Relaxed structures: amorphous Hf82La18 oxide

A learned potential made each cell by melting and quenching, and DFT then relaxed it at 0 K.

A cell of the glass, with its volume free (Hf28La6O65), relaxed in r2SCAN+rVV10:
99
Lattice="10.9062 0 0 0 10.9062 0 0 0 10.9062" pbc="T T T"
O 1.538 7.527 0.321
Hf 1.791 9.621 0.255
Hf 9.65 10.813 0.378
O 2.784 5.161 0.511
O 1.456 2.732 0.593
Hf 6.007 8.087 0.803
O 8.138 4.69 0.942
O 7.783 10.196 1.083
O 0.885 0.202 1.216
O 7.408 1.996 1.386
Hf 0.96 4.566 1.399
O 10.179 6.124 1.485
Hf 6.06 0.557 1.634
Hf 3.122 6.92 1.65
O 10.021 9.004 1.669
O 5.286 9.622 1.783
O 2.821 8.976 1.938
O 4.369 1.594 2.189
O 5.003 6.861 2.264
O 10.403 3.62 2.449
O 7.353 7.913 2.407
O 9.562 0.605 2.62
Hf 0.509 1.64 2.664
Hf 8.802 4.893 2.812
O 1.629 6.031 2.751
Hf 10.882 7.547 2.804
Hf 8.325 9.588 3.018
O 2.019 3.038 3.144
O 7.032 0.256 3.637
O 4.727 4.114 3.585
Hf 2.915 9.863 3.8
O 7.868 3.445 3.896
O 1.381 8.456 3.938
O 1.333 0.276 3.975
Hf 3.839 2.435 4.002
O 10.076 6.024 3.98
Hf 5.961 7.367 3.966
O 7.43 5.895 4.07
O 9.71 8.577 4.167
Hf 8.657 1.584 4.287
O 10.534 2.246 4.511
O 4.427 8.665 4.534
O 4.143 0.378 4.742
La 0.731 4.359 4.854
Hf 6.211 4.393 4.882
O 7.056 8.814 4.9
Hf 0.196 9.692 5.273
O 5.554 2.478 5.378
O 5.254 6.151 5.417
O 9.336 10.841 5.363
Hf 5.676 10.138 5.654
O 2.252 9.698 5.826
O 2.685 2.798 5.876
La 8.876 7.05 5.965
O 2.294 5.407 6.107
O 8.247 2.066 6.285
La 3.133 7.52 6.378
O 0.214 7.967 6.392
O 9.926 4.936 6.505
O 6.998 4.267 6.844
O 6.892 0.101 7.035
La 2.362 0.792 6.994
O 4.749 9.309 7.236
Hf 6.138 2.189 7.288
O 0.178 10.585 7.268
Hf 8.979 0.385 7.45
O 8.999 9.128 7.376
Hf 8.885 3.635 7.482
Hf 2.95 4.124 7.506
O 7.236 7.205 7.722
O 4.581 0.991 7.789
O 10.299 2.242 8.035
O 4.78 3.553 8.067
O 3.82 5.993 8.223
Hf 0.063 8.759 8.276
O 1.885 7.952 8.544
O 7.594 2.201 8.737
O 2.262 2.376 8.795
La 6.04 5.533 8.792
O 1.602 4.772 8.871
Hf 7.904 8.528 9.019
Hf 4.85 10.401 9.086
O 8.495 4.613 9.248
O 9.747 7.467 9.294
O 8.684 10.508 9.41
Hf 0.487 2.893 9.684
Hf 2.507 6.425 9.683
O 3.032 10.338 9.794
O 6.13 9.085 9.851
O 0.154 9.827 10.044
O 5.9 3.822 10.511
O 7.479 7.071 10.547
O 5.396 0.836 10.572
O 10.796 4.612 10.567
Hf 9.236 5.967 10.598
O 9.804 1.888 10.725
Hf 7.72 3.002 10.682
La 3.928 2.695 10.827
O 4.222 7.269 10.756

A cell of the glass, with its volume free (Hf28La6O65), relaxed in r2SCAN+rVV10:
99
Lattice="10.7537 0 0 0 10.7537 0 0 0 10.7537" pbc="T T T"
Hf 3.947 5.238 0.683
O 5.506 0.578 0.921
O 2.355 0.972 0.939
O 8.092 1.834 0.872
O 3.629 9.358 0.923
O 2.228 4.227 0.975
O 10.608 10.321 0.964
O 0.299 2.691 1.135
O 1.512 7.881 1.262
O 7.741 9.952 1.259
O 5.26 3.935 1.373
Hf 7.235 3.748 1.716
Hf 10.303 8.296 1.721
Hf 0.341 4.674 1.839
O 8.298 7.242 1.784
O 9.08 4.464 2.14
Hf 0.733 0.942 2.203
O 3.603 6.469 2.223
Hf 8.145 0.73 2.627
La 4.42 1.749 2.67
Hf 3.016 8.456 2.692
Hf 7.163 8.597 2.735
O 10.512 6.548 2.949
O 6.871 2.277 3.108
O 6.762 5.209 3.113
O 5.248 8.282 3.24
O 9.285 9.422 3.175
O 1.26 9.806 3.163
O 9.845 1.524 3.343
O 2.107 1.627 3.616
O 1.277 4.375 3.616
O 3.724 10.236 3.695
Hf 8.574 5.772 3.829
O 6.808 10.386 3.75
O 4.183 3.651 4.099
La 4.79 6.233 4.448
O 7.806 7.781 4.447
O 2.822 7.627 4.539
O 8.979 4.04 4.751
Hf 2.371 3.286 4.931
Hf 2.017 10.602 4.917
Hf 5.28 9.849 4.962
La 1.02 6.228 5.145
Hf 9.512 8.982 5.181
O 5.044 1.127 5.26
La 6.327 3.358 5.306
Hf 9.695 2.26 5.417
O 8.972 0.11 5.496
O 0.533 0.886 5.616
O 9.608 6.774 5.59
O 6.968 5.586 5.688
O 0.773 8.859 5.731
O 5.537 8.092 6.005
O 0.622 3.349 6.088
O 2.985 4.961 6.124
O 7.761 2.034 6.201
O 2.755 1.741 6.253
O 3.378 9.893 6.402
Hf 7.91 6.907 6.805
O 8.408 8.909 6.927
O 6.042 10.389 7.048
Hf 8.079 0.354 7.289
Hf 4.404 1.057 7.272
Hf 1.987 8.685 7.441
O 9.773 1.83 7.546
O 5.178 2.906 7.501
Hf 1.086 1.724 7.561
O 1.154 6.632 7.565
O 0.894 10.372 7.89
O 3.573 7.32 7.998
Hf 5.319 8.53 7.992
Hf 2.856 5.3 8.141
O 6.443 6.904 8.205
O 9.072 6.295 8.424
O 1.605 3.666 8.658
O 2.82 1.252 8.775
O 7.427 1.877 9.013
O 3.668 9.477 9.052
O 5.333 0.881 9.18
O 8.816 10.508 9.185
O 4.375 4.69 9.329
Hf 0.095 6.638 9.394
O 1.234 8.473 9.369
Hf 5.615 3.044 9.463
O 6.46 9.153 9.616
O 0.41 1.409 9.674
La 9.307 3.008 9.745
Hf 10.663 10.138 9.69
O 2.203 6.107 9.978
Hf 7.044 0.197 10.349
La 7.414 6.899 10.264
Hf 1.968 2.652 10.44
O 7.208 4.241 10.386
Hf 3.072 7.942 10.351
Hf 3.867 0.278 10.459
O 9.813 8.087 10.472
O 3.994 2.468 10.619
O 4.82 6.961 10.642
O 10.445 5.185 10.666
